Relaxed crystal structures

Hf2TiO3 (P-62m), relaxed in r2SCAN:
{"group": "P-62m", "cell": {"a": 5.144, "c": 3.103}, "sites": [["Ti", "1b", 0, 0, 0.5], ["Hf", "2c", "1/3", "2/3", 0], ["O", "3g", 0.3957, 0, 0.5]]}

ZnBe2O3 (Cc), relaxed in r2SCAN:
{"group": "Cc", "cell": {"a": 4.935, "b": 8.652, "c": 4.868, "beta": 107.87}, "sites": [["Zn", "4a", 0, 0.0868, 0], ["Be", "4a", 0.0013, 0.4162, -0.0093], ["Be", "4a", -0.0077, 0.7421, -0.0105], ["O", "4a", 0.4134, 0.0796, 0.1286], ["O", "4a", 0.3435, 0.3915, 0.0848], ["O", "4a", 0.3511, 0.7734, 0.1232]]}

ZnBe2O3 (Cc), relaxed in r2SCAN:
{"group": "Cc", "cell": {"a": 8.623, "b": 4.997, "c": 5.362, "beta": 120.99}, "sites": [["Zn", "4a", 0, 0.0888, 0], ["Be", "4a", 0.3403, 0.0713, 0.0161], ["Be", "4a", 0.669, 0.0845, 0.0255], ["O", "4a", 0.1629, 0.1123, 0.4186], ["O", "4a", 0.4624, 0.0383, 0.3798], ["O", "4a", 0.778, 0.1059, 0.4055]]}
